Relaxed surfaces of Cs3Au3Bi2 (R-3m)

Miller indices refer to the conventional cell with roughly a = 6.8 Å, c = 23.4 Å. A slab's termination, or an adsorbate's site, needn't be the most stable one. Unless it was free, the lattice is the bulk crystal's, which may come from another functional.

A (0001) slab (12 Au, 8 Bi and 12 Cs atoms), relaxed in r2SCAN:
32
Lattice="6.8759 0 0 0 11.9095 0 0 0 31.5049" pbc="T T F"
Cs 0 11.878 9.327
Cs 0 7.69 9.934
Cs 3.438 2.385 9.966
Bi 3.438 9.976 10.009
Bi 0 3.937 10.12
Au 1.656 4.915 12.101
Au 5.22 4.915 12.101
Au 3.438 8.113 12.077
Au 0 2.109 12.183
Au 1.904 10.837 12.171
Au 4.972 10.837 12.171
Cs 0 7.952 13.745
Cs 3.438 1.974 13.754
Bi 3.438 6.022 13.858
Bi 0 11.858 13.877
Cs 0 4.008 15.688
Cs 3.438 9.887 15.817
Bi 3.438 2.036 17.627
Bi 0 7.873 17.647
Cs 0 0.011 17.751
Cs 3.438 5.942 17.76
Au 1.534 3.058 19.334
Au 5.342 3.058 19.334
Au 3.438 11.786 19.322
Au 0 5.782 19.428
Au 1.782 8.98 19.404
Au 5.094 8.98 19.404
Bi 3.438 9.958 21.385
Bi 0 3.919 21.496
Cs 0 11.51 21.539
Cs 3.438 6.204 21.571
Cs 3.438 2.016 22.178

A (0001) slab (6 Au, 4 Bi and 6 Cs atoms), relaxed in r2SCAN with the first 8 atoms held:
16
Lattice="6.8759 0 0 -3.438 5.9547 0 0 0 29.62" pbc="T T F"
Cs 0 0 11.922
Bi 0 3.97 11.983
Cs 3.438 1.985 13.868
Bi 0 0 15.752
Cs 0 3.97 15.814
Au 1.719 0.992 17.649
Au 5.157 0.992 17.649
Au 3.438 3.97 17.649
Cs 0 0 8
Bi 3.438 1.985 8.253
Au 3.438 0.189 10.326
Au 1.882 2.883 10.326
Au 4.993 2.883 10.326
Cs 0 3.97 19.482
Bi 3.438 1.985 19.608
Cs 0 0 20.702
